Relaxed structures from a DFT study of interstitial H in amorphous In-Ga oxide (In:Ga = 2:1)

They can include metastable forms and reference structures, such as a clean host or a free molecule. Learned potentials proposed many of the starting structures, and made any amorphous part.

A periodic cell (Ga24HIn48O108, charge -1), relaxed in r2SCAN:
181
Lattice="13.1928 0 0 0 13.1928 0 0 0 13.1928" pbc="T T T"
O 4.029 2.843 0.127
O 9.347 3.272 0.123
In 1.24 6.972 0.082
O 12.423 8.101 0.104
O 4.529 10.515 0.096
In 8.326 9.248 0.344
In 11.339 12.217 0.297
In 4.719 7.146 0.361
Ga 0.329 1.742 0.502
O 6.713 2.582 0.526
In 3.219 12.037 0.692
In 8.069 12.333 0.723
O 9.62 0.529 0.81
O 6.641 8.039 0.842
In 0.554 9.73 0.807
Ga 10.95 7.081 0.876
O 1.772 0.417 1.191
Ga 5.337 3.664 1.195
Ga 10.758 4.213 1.223
O 5.549 5.421 1.214
In 7.53 6.124 1.283
O 4.612 0.321 1.445
O 1.397 3.056 1.391
O 12.344 0.674 1.543
O 7.18 10.694 1.6
O 9.655 5.808 1.662
In 8.414 2.132 1.785
O 12.161 10.961 1.849
O 3.856 8.207 1.864
In 5.327 9.671 1.86
O 1.884 10.934 1.9
O 12.235 5.125 2.089
O 1.066 7.87 2.073
O 9.129 8.91 2.236
In 3.06 1.753 2.344
O 10.373 2.791 2.377
O 7.371 0.28 2.461
Ga 0.487 4.098 2.618
O 11.324 7.7 2.638
In 0.553 12.589 2.703
O 4.688 3.063 2.769
O 4.32 11.328 2.845
In 10.869 9.808 2.998
Ga 5.606 12.75 2.984
Ga 11.489 1.572 3.212
O 7.461 3.173 3.316
O 7.437 6.358 3.316
H 2.383 3.179 3.498
O 1.44 5.427 3.505
In 12.956 6.823 3.614
In 2.679 7.661 3.558
O 12.867 2.808 3.676
In 9.594 6.491 3.68
O 6.027 8.885 3.816
In 7.948 9.828 3.755
Ga 2.74 10.846 3.811
O 9.462 11.292 3.755
O 2.142 0.739 4.045
O 4.202 6.295 4.018
O 4.857 0.824 4.117
Ga 5.913 6.975 4.099
O 12.417 0.203 4.2
Ga 5.864 2.49 4.171
O 1.038 11.315 4.339
O 6.593 11.675 4.295
O 9.852 1.35 4.392
In 8.356 12.952 4.42
In 3.258 4.442 4.494
O 9.636 4.564 4.454
Ga 8.693 2.966 4.704
O 3.312 9.329 4.682
O 11.784 9.686 4.844
O 9.067 8.116 4.89
O 1.05 7.66 5.098
O 5.178 3.833 5.236
O 11.453 6.471 5.153
Ga 3.461 0.344 5.343
O 7.186 1.581 5.255
In 0.695 1.916 5.279
In 5.372 10.318 5.416
In 12.456 11.545 5.444
O 3.559 11.697 5.502
O 2.256 3.242 5.944
In 11.047 4.498 5.923
O 6.362 6.856 5.912
O 7.397 9.688 6.102
In 10.806 8.341 6.17
Ga 7.806 7.89 6.34
O 12.135 2.657 6.353
In 10.382 1.13 6.548
O 9.294 3.014 6.469
O 8.713 12.897 6.552
O 4.337 1.123 6.775
In 5.484 5.044 6.838
O 1.673 0.764 6.854
O 3.616 6.034 6.944
Ga 0.825 7.581 6.895
O 11.801 12.884 6.895
In 6.431 0.69 6.981
In 2.502 10.536 6.984
O 4.559 9.693 7.255
O 10.339 10.146 7.305
O 0.462 11.003 7.268
O 6.315 11.816 7.345
Ga 2.92 2.241 7.428
O 9.188 7.518 7.501
In 8.405 11.024 7.485
O 12.348 8.138 7.667
O 0.727 5.952 7.77
O 7.193 4.731 7.914
In 4.106 7.773 7.941
O 2.056 8.632 7.915
O 4.147 3.652 8.031
O 11.088 4.787 7.95
In 0.32 12.969 8.14
In 8.646 3.255 8.444
O 1.379 3.13 8.505
In 12.256 3.093 8.46
In 2.434 4.988 8.456
In 12.002 10.131 8.528
O 7.143 1.724 8.62
O 10.286 1.871 8.6
Ga 5.113 11.117 8.566
O 3.344 11.722 8.562
O 5.951 7.189 8.698
In 12.254 6.139 9.069
Ga 9.284 8.205 9.212
O 8.052 9.706 9.173
O 12.729 1.308 9.384
O 3.347 1.462 9.531
Ga 7.02 5.714 9.471
O 12.043 11.963 9.617
O 3.06 6.834 9.67
In 4.766 3.066 9.895
O 8.92 12.281 9.864
O 5.525 12.55 9.896
In 10.692 0.392 9.995
O 10.607 7.029 10.039
O 4.971 9.949 10.022
Ga 3.455 12.867 10.032
In 1.369 1.877 10.199
O 12.44 4.262 10.248
O 8.504 4.455 10.191
O 8.031 7.159 10.249
O 10.404 9.596 10.247
O 0.176 9.8 10.184
O 1.471 12.749 10.171
In 7.349 0.502 10.342
In 1.698 8.341 10.296
In 6.402 8.504 10.348
O 5.642 4.925 10.461
O 3.076 4.244 10.627
O 0.081 7.093 10.663
Ga 8.933 10.67 10.806
Ga 0.21 11.565 10.862
Ga 4.101 5.937 10.976
O 6.098 2.124 11.139
O 8.999 1.664 11.212
In 11.727 8.385 11.357
In 9.382 6.047 11.519
O 5.076 7.428 11.559
O 7.389 9.967 11.709
In 5.518 11.228 11.662
O 11.433 0.459 11.942
In 7.7 3.412 11.908
O 3.817 12.84 11.916
Ga 12.411 4.388 12.037
O 1.209 2.226 12.135
O 1.805 8.77 12.398
O 6.786 12.859 12.359
O 7.734 5.407 12.579
O 13.101 11.314 12.618
Ga 10.296 1.772 12.657
In 2.387 3.922 12.675
O 11.076 5.506 12.739
O 3.161 5.961 12.735
O 9.798 7.879 12.75
In 5.231 1.132 12.801
O 9.544 11.098 12.773
O 0.675 5.078 12.854
O 11.92 2.919 13.138

A periodic cell (Ga24HIn48O108, charge -1), relaxed in HSE06:
181
Lattice="13.1928 0 0 0 13.1928 0 0 0 13.1928" pbc="T T T"
O 9.359 3.243 0.149
O 12.418 8.018 0.121
O 4.574 10.57 0.118
In 1.292 6.94 0.191
In 11.276 12.186 0.173
In 8.303 9.227 0.335
In 4.753 7.125 0.411
Ga 0.394 1.753 0.528
O 6.74 2.567 0.519
In 0.457 9.734 0.556
In 3.239 12.072 0.702
In 8.045 12.31 0.737
O 9.597 0.491 0.769
Ga 10.933 7.021 0.91
O 6.661 8.007 0.863
Ga 5.342 3.657 1.146
Ga 10.755 4.133 1.24
O 1.844 0.471 1.329
O 12.375 0.6 1.331
O 5.566 5.411 1.274
In 7.54 6.1 1.317
O 4.656 0.322 1.444
O 1.417 3.091 1.432
O 1.73 10.955 1.543
O 7.174 10.663 1.609
O 9.648 5.756 1.687
O 12.07 10.853 1.661
In 8.407 2.091 1.785
O 3.87 8.246 1.858
In 5.3 9.714 1.881
O 12.208 5.007 2.104
O 1.114 7.69 2.147
O 9.149 8.884 2.197
O 10.391 2.668 2.367
O 7.379 0.254 2.48
In 3.064 1.714 2.548
In 0.446 12.42 2.471
O 4.746 2.965 2.687
Ga 0.407 3.969 2.709
O 11.327 7.641 2.659
O 4.202 11.382 2.828
In 10.863 9.799 2.957
Ga 5.575 12.782 3.006
Ga 11.456 1.405 3.189
O 7.489 3.148 3.325
O 7.433 6.364 3.345
H 2.522 3.243 3.588
In 12.968 6.774 3.646
In 2.702 7.804 3.574
O 12.907 2.528 3.668
In 9.605 6.465 3.693
In 7.937 9.766 3.705
O 9.393 11.229 3.739
O 1.221 5.216 3.781
O 6.023 8.889 3.825
O 12.112 12.98 3.812
O 4.148 6.36 4.022
Ga 2.825 10.968 4.016
O 4.794 0.843 4.138
Ga 5.896 6.971 4.114
Ga 5.859 2.511 4.163
O 1.072 11.316 4.156
O 2.122 0.845 4.274
O 6.523 11.68 4.294
O 9.836 1.319 4.426
O 9.679 4.536 4.441
In 8.348 12.907 4.422
Ga 8.722 2.941 4.694
In 3.188 4.578 4.654
O 3.392 9.388 4.741
O 11.784 9.7 4.789
O 9.062 8.102 4.875
O 1.079 7.674 5.068
O 7.162 1.554 5.248
O 5.162 3.88 5.198
O 11.438 6.489 5.179
In 12.508 11.55 5.337
In 0.794 2.11 5.423
Ga 3.463 0.407 5.481
In 5.425 10.317 5.493
O 3.551 11.753 5.631
O 6.349 6.854 5.928
In 11.023 4.541 5.958
O 2.309 3.371 6.136
In 10.803 8.388 6.134
O 7.418 9.68 6.114
Ga 7.81 7.878 6.32
O 12.193 2.791 6.373
In 10.363 1.137 6.546
O 9.288 3.018 6.469
O 8.757 12.859 6.538
O 11.974 13.083 6.641
O 4.408 1.178 6.853
In 5.494 4.997 6.858
O 3.628 6.002 6.926
Ga 0.835 7.574 6.86
In 6.478 0.689 7
O 1.744 0.862 6.967
In 2.525 10.552 7.128
O 0.491 11.074 7.154
O 4.586 9.708 7.313
O 10.405 10.191 7.281
O 6.354 11.818 7.364
O 9.194 7.557 7.484
In 8.447 11 7.479
Ga 2.997 2.266 7.576
O 12.355 8.148 7.602
O 0.714 5.971 7.778
O 2.096 8.601 7.817
O 7.19 4.739 7.938
In 4.108 7.756 7.905
O 11.036 4.799 7.976
O 4.191 3.695 8.142
In 0.303 13.022 8.069
In 12.258 3.134 8.487
In 8.659 3.267 8.452
In 2.419 5.001 8.455
In 12.085 10.099 8.485
O 7.265 1.674 8.603
O 10.302 1.87 8.572
O 1.368 3.173 8.603
Ga 5.157 11.149 8.606
O 3.388 11.754 8.62
O 5.911 7.192 8.732
In 12.205 6.172 9.037
Ga 9.253 8.181 9.213
O 8.097 9.712 9.176
O 12.717 1.326 9.358
Ga 6.978 5.71 9.495
O 12.062 11.986 9.468
O 3.35 1.523 9.573
O 3.037 6.873 9.665
In 10.687 0.383 9.949
O 0.525 9.988 9.866
O 8.936 12.279 9.885
O 5.551 12.583 9.914
O 10.521 6.985 10.037
In 4.701 3.142 10.058
O 5.021 9.99 10.055
Ga 3.482 12.922 10.06
In 1.331 1.865 10.228
O 12.388 4.32 10.249
O 8.469 4.445 10.203
O 10.454 9.588 10.247
O 1.491 12.842 10.176
In 7.373 0.512 10.349
O 7.986 7.155 10.263
In 1.673 8.343 10.292
In 6.364 8.488 10.384
O 5.61 4.984 10.526
O 13.137 7.272 10.537
O 3.031 4.335 10.661
Ga 0.244 11.597 10.72
Ga 8.945 10.653 10.799
Ga 4.054 5.993 11.009
O 6.12 2.125 11.121
O 8.999 1.692 11.208
In 11.557 8.288 11.437
In 9.335 6.005 11.523
O 5.017 7.476 11.607
O 7.392 9.937 11.699
In 5.544 11.249 11.676
O 11.392 0.454 11.867
In 7.718 3.38 11.923
O 3.837 12.868 11.929
Ga 12.385 4.41 12.042
O 1.264 2.212 12.166
O 1.756 8.69 12.37
O 12.872 11.169 12.363
O 6.801 12.864 12.365
Ga 10.306 1.759 12.646
O 7.732 5.365 12.618
In 2.38 3.935 12.713
O 11.047 5.515 12.734
O 9.493 11.071 12.749
In 5.253 1.142 12.809
O 0.685 5.119 12.757
O 3.175 5.965 12.816
O 9.784 7.845 12.765
O 4.131 2.938 13.126
O 11.924 2.925 13.113

A periodic cell (Ga24HIn48O108, charge -1), relaxed in r2SCAN:
181
Lattice="13.1928 0 0 0 13.1928 0 0 0 13.1928" pbc="T T T"
In 1.211 6.949 0.032
O 4.541 10.522 0.046
O 12.416 8.069 0.139
O 9.293 3.265 0.153
O 3.976 2.764 0.299
In 4.696 7.138 0.319
In 8.335 9.247 0.347
In 11.303 12.184 0.342
Ga 0.327 1.647 0.449
O 6.623 2.622 0.614
In 3.186 11.986 0.624
In 8.056 12.328 0.743
O 6.628 8.039 0.795
O 9.596 0.535 0.852
Ga 10.94 7.094 0.915
In 0.545 9.681 0.865
O 1.7 0.31 1.001
Ga 10.717 4.21 1.218
O 5.51 5.413 1.219
In 7.5 6.127 1.269
O 4.594 0.275 1.404
Ga 5.244 3.669 1.364
O 1.407 2.908 1.503
O 12.318 0.653 1.576
O 9.646 5.813 1.647
O 7.181 10.682 1.62
In 8.366 2.14 1.82
O 3.84 8.238 1.799
In 5.317 9.682 1.833
O 1.889 10.908 1.901
O 12.154 10.945 1.899
O 12.177 5.097 2.139
O 1.083 7.806 2.087
In 3.047 1.621 2.214
O 9.152 8.904 2.229
O 10.332 2.805 2.396
O 7.351 0.283 2.469
Ga 0.403 4.019 2.576
O 11.347 7.675 2.68
In 0.523 12.535 2.68
O 4.329 11.334 2.833
O 4.324 3.22 2.921
Ga 5.596 12.75 2.978
In 10.874 9.788 3.052
Ga 11.45 1.561 3.207
O 7.352 3.189 3.321
O 7.452 6.394 3.282
O 1.504 5.237 3.394
In 13.008 6.738 3.608
In 2.728 7.755 3.551
O 12.844 2.76 3.699
In 9.598 6.482 3.683
In 7.941 9.829 3.739
O 9.446 11.295 3.745
O 2.098 0.548 3.771
O 6.025 8.909 3.792
Ga 2.743 10.959 3.854
O 4.844 0.906 4.026
O 4.222 6.356 3.972
Ga 5.931 7.006 4.085
O 12.39 0.193 4.24
Ga 5.79 2.54 4.24
O 0.987 11.262 4.341
O 6.573 11.716 4.309
O 9.809 1.36 4.392
In 8.343 12.951 4.423
O 9.547 4.571 4.51
In 3.261 4.5 4.553
Ga 8.614 2.965 4.749
O 3.338 9.413 4.684
O 9.115 8.133 4.881
O 11.8 9.701 4.883
O 1.093 7.614 5.074
In 0.614 1.692 5.243
O 11.473 6.427 5.155
Ga 3.425 0.551 5.257
O 7.16 1.631 5.284
O 5.229 3.95 5.251
O 2.646 2.476 5.434
In 5.347 10.357 5.398
In 12.476 11.55 5.525
O 3.522 11.842 5.466
In 11.017 4.491 5.94
H 2.119 4.852 5.936
O 6.486 6.856 5.857
O 7.404 9.707 6.067
In 10.827 8.344 6.173
O 12.118 2.643 6.31
Ga 7.857 7.931 6.336
In 10.379 1.111 6.547
O 9.302 3 6.509
O 8.713 12.919 6.551
O 4.41 1.031 6.818
In 5.604 5.155 6.842
O 1.622 0.68 6.877
O 3.879 6.302 6.945
Ga 0.826 7.742 6.88
In 6.472 0.691 7.021
In 2.525 10.691 7.019
O 11.846 12.935 6.962
O 4.55 9.812 7.254
O 10.331 10.199 7.277
O 0.465 11.033 7.331
O 6.364 11.824 7.342
Ga 2.952 2.119 7.392
O 9.224 7.545 7.512
In 8.397 11.025 7.478
O 12.351 8.229 7.649
O 0.71 6.134 7.789
O 4.122 3.662 7.92
O 7.263 4.774 7.947
In 2.461 5.084 7.876
O 2.07 8.736 7.948
O 11.146 4.762 8.001
O 1.417 3.234 8.144
In 4.165 7.947 8.112
In 0.353 12.994 8.294
In 12.235 3.023 8.401
In 8.666 3.261 8.489
In 11.96 10.171 8.534
O 10.33 1.859 8.635
Ga 5.15 11.2 8.591
O 3.402 11.835 8.588
O 7.153 1.764 8.657
O 6.042 7.255 8.707
In 12.328 6.093 9.14
Ga 9.3 8.199 9.235
O 8.06 9.715 9.181
O 12.903 1.411 9.482
O 3.205 1.504 9.468
Ga 7.021 5.744 9.505
O 3.021 6.8 9.628
O 12.014 11.969 9.671
In 4.746 3.049 9.8
O 8.962 12.304 9.901
O 5.685 12.532 9.905
O 10.653 6.998 10.044
O 4.962 9.932 9.981
In 10.722 0.406 10.054
In 1.409 2.562 10.145
Ga 3.233 12.927 10.073
O 8.495 4.452 10.236
O 0.055 9.692 10.217
O 1.413 12.521 10.199
O 12.75 4.165 10.274
O 8.065 7.168 10.294
In 1.664 8.301 10.279
O 10.38 9.569 10.265
In 7.385 0.521 10.372
O 5.566 4.923 10.37
In 6.422 8.518 10.401
O 3.033 4.064 10.724
O 0.106 7.005 10.794
Ga 8.923 10.674 10.789
Ga 4.023 5.893 10.921
Ga 0.145 11.453 10.92
O 6.061 2.166 11.144
O 9.004 1.687 11.239
In 11.734 8.375 11.38
In 9.397 6.034 11.539
O 5.049 7.381 11.513
In 5.519 11.269 11.62
O 7.386 9.989 11.72
In 7.65 3.423 11.95
O 3.83 12.868 11.862
O 11.427 0.451 12.006
O 1.194 2.267 12.129
Ga 12.463 4.34 12.075
O 1.787 8.762 12.389
O 6.787 12.899 12.396
O 7.706 5.423 12.57
Ga 10.274 1.763 12.706
O 11.091 5.45 12.718
O 3.137 5.933 12.687
O 12.987 11.185 12.652
In 5.228 1.152 12.796
In 2.401 3.895 12.808
O 9.81 7.863 12.759
O 9.527 11.092 12.805
O 0.659 5.005 13.05
O 11.898 2.893 13.168

A periodic cell (Ga24HIn48O108, charge -1), relaxed in HSE06:
181
Lattice="13.1928 0 0 0 13.1928 0 0 0 13.1928" pbc="T T T"
In 1.227 6.961 0.09
O 12.403 8.07 0.144
O 4.554 10.549 0.053
O 9.289 3.256 0.178
O 3.978 2.785 0.274
In 11.287 12.186 0.341
Ga 0.33 1.658 0.441
In 4.737 7.11 0.352
In 8.337 9.248 0.352
O 6.627 2.609 0.613
In 3.198 11.997 0.632
In 8.046 12.321 0.747
O 6.657 8.029 0.826
In 0.518 9.703 0.848
O 9.58 0.53 0.854
Ga 10.931 7.098 0.922
O 1.706 0.32 0.991
Ga 10.718 4.199 1.226
O 5.545 5.395 1.241
Ga 5.251 3.655 1.348
In 7.529 6.125 1.267
O 4.59 0.299 1.399
O 1.409 2.912 1.492
O 12.325 0.65 1.562
O 7.171 10.676 1.618
O 9.659 5.808 1.665
In 8.366 2.124 1.825
O 3.865 8.224 1.799
In 5.31 9.688 1.833
O 1.873 10.923 1.863
O 12.139 10.945 1.889
O 12.185 5.083 2.141
O 1.091 7.801 2.103
In 3.038 1.619 2.191
O 9.168 8.922 2.223
O 10.334 2.786 2.403
O 7.352 0.267 2.481
Ga 0.405 4.008 2.577
O 11.35 7.675 2.687
In 0.533 12.543 2.658
O 4.315 11.351 2.81
O 4.326 3.199 2.9
Ga 5.593 12.75 2.981
In 10.873 9.795 3.055
Ga 11.462 1.556 3.212
O 7.37 3.147 3.344
O 7.468 6.38 3.279
O 1.521 5.216 3.374
In 2.74 7.753 3.547
In 13.011 6.736 3.602
O 12.858 2.749 3.7
In 9.609 6.46 3.697
In 7.938 9.817 3.719
O 9.42 11.282 3.743
O 2.115 0.555 3.758
O 6.038 8.898 3.786
Ga 2.747 10.964 3.856
O 4.857 0.904 4.035
O 4.229 6.352 3.976
Ga 5.948 6.996 4.077
O 12.416 0.195 4.224
Ga 5.814 2.516 4.261
O 0.985 11.261 4.298
O 6.551 11.704 4.316
O 9.81 1.342 4.407
In 8.336 12.93 4.431
In 3.294 4.464 4.458
O 9.556 4.557 4.531
O 3.372 9.413 4.633
Ga 8.638 2.941 4.762
O 9.125 8.115 4.878
O 11.771 9.739 4.892
O 11.481 6.415 5.144
O 1.103 7.591 5.06
Ga 3.424 0.551 5.243
O 5.22 3.938 5.239
O 7.166 1.613 5.317
In 0.615 1.695 5.25
O 2.636 2.48 5.442
In 5.344 10.329 5.397
In 12.513 11.563 5.511
O 3.501 11.835 5.47
H 2.077 4.878 5.797
O 6.494 6.834 5.849
In 11.027 4.487 5.942
O 7.402 9.688 6.057
In 10.829 8.349 6.167
O 12.111 2.64 6.308
Ga 7.861 7.916 6.322
O 9.307 2.994 6.53
O 8.736 12.88 6.538
In 10.364 1.098 6.559
O 4.405 1.002 6.81
In 5.589 5.144 6.828
O 1.615 0.67 6.875
Ga 0.848 7.766 6.87
O 11.855 12.945 6.931
In 6.461 0.669 7.033
O 3.885 6.282 7
In 2.544 10.732 7.066
O 4.561 9.821 7.264
O 10.325 10.168 7.313
O 0.473 11.062 7.326
Ga 2.953 2.068 7.415
O 6.388 11.818 7.366
O 9.223 7.549 7.503
In 8.398 10.995 7.455
In 2.401 4.99 7.633
O 12.366 8.247 7.61
O 0.773 6.188 7.839
O 4.086 3.626 7.914
O 2.084 8.78 7.882
O 7.216 4.75 7.957
O 11.215 4.777 7.981
O 1.38 3.21 8.119
In 4.141 7.957 8.126
In 0.328 13.012 8.289
In 12.209 3.008 8.399
In 8.627 3.24 8.491
In 11.981 10.168 8.516
O 7.195 1.708 8.647
O 10.322 1.852 8.648
Ga 5.176 11.203 8.617
O 3.433 11.85 8.622
O 6.029 7.279 8.717
In 12.361 6.086 9.15
Ga 9.306 8.197 9.227
O 8.078 9.721 9.182
O 12.903 1.422 9.481
O 3.169 1.518 9.479
Ga 6.991 5.753 9.496
O 11.998 11.972 9.648
O 3.063 6.998 9.728
In 4.675 3.103 9.832
O 5.725 12.523 9.927
O 10.655 6.982 10.033
O 4.995 9.945 10.005
O 8.97 12.316 9.965
In 10.709 0.399 10.061
In 1.381 2.619 10.139
Ga 3.197 12.942 10.093
O 8.469 4.443 10.224
O 0.05 9.704 10.209
O 1.393 12.504 10.178
O 12.744 4.166 10.285
O 5.516 4.96 10.349
O 8.066 7.16 10.276
In 1.636 8.335 10.343
O 10.379 9.552 10.287
In 7.385 0.526 10.389
In 6.429 8.518 10.407
O 2.989 4.104 10.73
O 0.084 7.028 10.79
Ga 8.923 10.662 10.785
Ga 4.019 5.969 10.934
Ga 0.114 11.462 10.908
O 6.034 2.194 11.127
O 8.975 1.707 11.262
In 11.71 8.351 11.388
In 9.389 6.029 11.523
O 5.126 7.373 11.572
In 5.532 11.274 11.628
O 7.4 9.983 11.726
O 3.828 12.876 11.86
O 11.396 0.454 12.004
In 7.659 3.412 11.952
O 1.186 2.291 12.12
Ga 12.461 4.355 12.089
O 1.744 8.776 12.437
O 6.777 12.912 12.416
O 7.731 5.4 12.579
O 12.953 11.198 12.636
Ga 10.26 1.763 12.718
O 11.075 5.446 12.715
O 3.149 5.956 12.707
In 5.222 1.16 12.781
In 2.398 3.914 12.798
O 9.796 7.847 12.765
O 9.519 11.092 12.842
O 0.669 5.033 13.036
O 11.895 2.9 13.169

A periodic cell (Ga24HIn48O108, charge -1), relaxed in r2SCAN:
181
Lattice="13.1928 0 0 0 13.1928 0 0 0 13.1928" pbc="T T T"
O 11.894 2.897 0.016
O 12.344 8.065 0.068
O 4.5 10.48 0.05
O 9.294 3.248 0.166
In 4.666 7.114 0.247
In 8.281 9.247 0.332
In 11.286 12.19 0.348
O 3.969 2.717 0.397
Ga 0.317 1.656 0.547
O 6.636 2.589 0.641
In 3.159 11.942 0.666
In 8.056 12.318 0.748
O 6.574 8.023 0.769
O 9.599 0.522 0.861
Ga 10.867 7.114 0.858
In 0.477 9.672 0.932
O 1.728 0.3 1.215
Ga 10.728 4.208 1.246
O 5.506 5.393 1.165
In 7.497 6.134 1.249
O 4.605 0.223 1.435
Ga 5.278 3.651 1.377
O 12.302 0.657 1.599
O 1.421 2.911 1.568
O 7.121 10.696 1.615
O 9.642 5.784 1.667
O 3.81 8.193 1.746
In 8.383 2.123 1.84
In 5.287 9.63 1.824
O 12.137 10.948 1.929
O 1.02 7.738 2.037
O 1.859 10.881 1.99
O 12.216 5.085 2.194
O 9.108 8.951 2.217
In 3.103 1.612 2.281
O 10.338 2.806 2.427
O 7.372 0.263 2.489
O 11.285 7.698 2.626
Ga 0.45 4.029 2.656
In 0.474 12.527 2.727
O 4.328 11.29 2.841
O 4.401 3.198 2.964
Ga 5.626 12.688 2.972
In 10.836 9.793 3.07
Ga 11.456 1.57 3.259
O 7.458 6.379 3.272
O 7.38 3.158 3.357
O 1.605 5.201 3.48
In 12.932 6.74 3.524
In 2.677 7.671 3.459
In 9.593 6.477 3.688
In 7.92 9.867 3.727
O 12.829 2.791 3.751
O 6.027 8.897 3.789
Ga 2.733 10.833 3.808
O 9.449 11.311 3.768
O 4.272 6.357 3.86
O 4.862 0.835 4.035
O 2.177 0.953 4.078
Ga 5.959 7.01 4.085
O 12.386 0.198 4.242
Ga 5.826 2.474 4.266
O 6.585 11.683 4.331
O 9.823 1.369 4.432
O 1.087 11.425 4.432
In 3.412 4.552 4.467
In 8.35 12.956 4.461
O 9.562 4.589 4.563
O 3.319 9.306 4.63
Ga 8.648 2.976 4.768
O 1.027 7.57 4.935
O 9.112 8.153 4.863
O 11.835 9.731 4.876
O 11.447 6.47 5.151
Ga 3.478 0.352 5.304
O 7.18 1.583 5.306
O 5.283 3.9 5.278
In 0.668 1.941 5.352
In 5.353 10.286 5.406
In 12.482 11.593 5.538
O 3.581 11.711 5.474
O 2.326 3.357 5.873
O 6.453 6.868 5.881
In 11.004 4.562 6.031
O 7.412 9.709 6.079
In 10.827 8.379 6.171
Ga 7.866 7.931 6.313
O 12.117 2.712 6.393
O 9.29 3 6.539
In 10.402 1.139 6.576
O 3.717 6.088 6.638
O 8.729 12.923 6.596
O 4.403 1.132 6.704
Ga 0.741 7.641 6.732
O 1.714 0.777 6.829
In 5.587 5.121 6.879
In 6.48 0.677 7.04
In 2.508 10.582 6.987
O 11.897 12.995 6.968
O 4.583 9.704 7.268
O 10.359 10.221 7.282
O 0.476 11.067 7.352
O 6.357 11.826 7.381
Ga 2.984 2.115 7.48
O 0.626 5.972 7.539
O 9.234 7.542 7.492
In 8.405 11.021 7.502
In 2.347 4.855 7.623
O 2.075 8.6 7.578
O 12.357 8.2 7.654
O 7.27 4.746 7.946
In 3.989 7.766 7.904
O 4.16 3.64 7.989
O 11.137 4.8 8.084
O 1.374 3.156 8.321
In 0.4 13.04 8.282
In 12.231 3.057 8.509
In 8.654 3.23 8.515
In 11.998 10.19 8.54
O 3.376 11.797 8.511
Ga 5.119 11.148 8.572
O 7.076 1.77 8.694
O 10.318 1.864 8.663
O 5.795 7.056 8.687
In 12.437 6.14 9.134
O 8.026 9.658 9.145
Ga 9.318 8.183 9.223
O 3.248 1.438 9.431
O 2.93 6.236 9.418
O 12.891 1.398 9.53
Ga 6.999 5.658 9.522
O 11.992 12.017 9.657
In 4.797 2.95 9.824
H 2.044 6.463 9.781
O 8.887 12.262 9.882
O 5.514 12.586 9.913
O 5.013 9.974 10.014
In 10.658 0.387 10.064
O 10.717 6.997 10.074
Ga 3.329 12.859 10.059
O 8.021 7.126 10.199
O 1.448 12.562 10.182
In 1.455 2.418 10.254
O 12.75 4.219 10.321
O 8.498 4.42 10.252
In 6.35 8.452 10.29
O 10.352 9.545 10.251
O 0.008 9.806 10.289
In 7.329 0.484 10.392
O 5.621 4.808 10.455
In 1.996 8.888 10.491
O 0.408 7.13 10.675
Ga 8.886 10.626 10.784
O 3.117 3.864 10.878
Ga 4.021 5.709 10.917
Ga 0.105 11.591 10.954
O 8.979 1.646 11.246
O 6.074 2.108 11.209
In 11.864 8.401 11.277
O 4.931 7.32 11.399
In 9.392 6.039 11.516
In 5.511 11.238 11.649
O 7.356 9.926 11.69
O 3.78 12.851 11.921
O 11.405 0.451 12.001
In 7.642 3.408 11.973
Ga 12.438 4.337 12.109
O 1.216 2.175 12.232
O 6.768 12.851 12.397
O 7.707 5.416 12.557
O 3.103 5.9 12.643
O 1.746 8.889 12.62
Ga 10.264 1.756 12.71
O 11.072 5.453 12.745
O 13.049 11.323 12.714
In 5.2 1.111 12.833
O 9.673 7.818 12.77
O 9.504 11.087 12.798
In 2.389 3.858 12.897
O 0.649 4.998 13.059
In 1.167 6.965 13.076
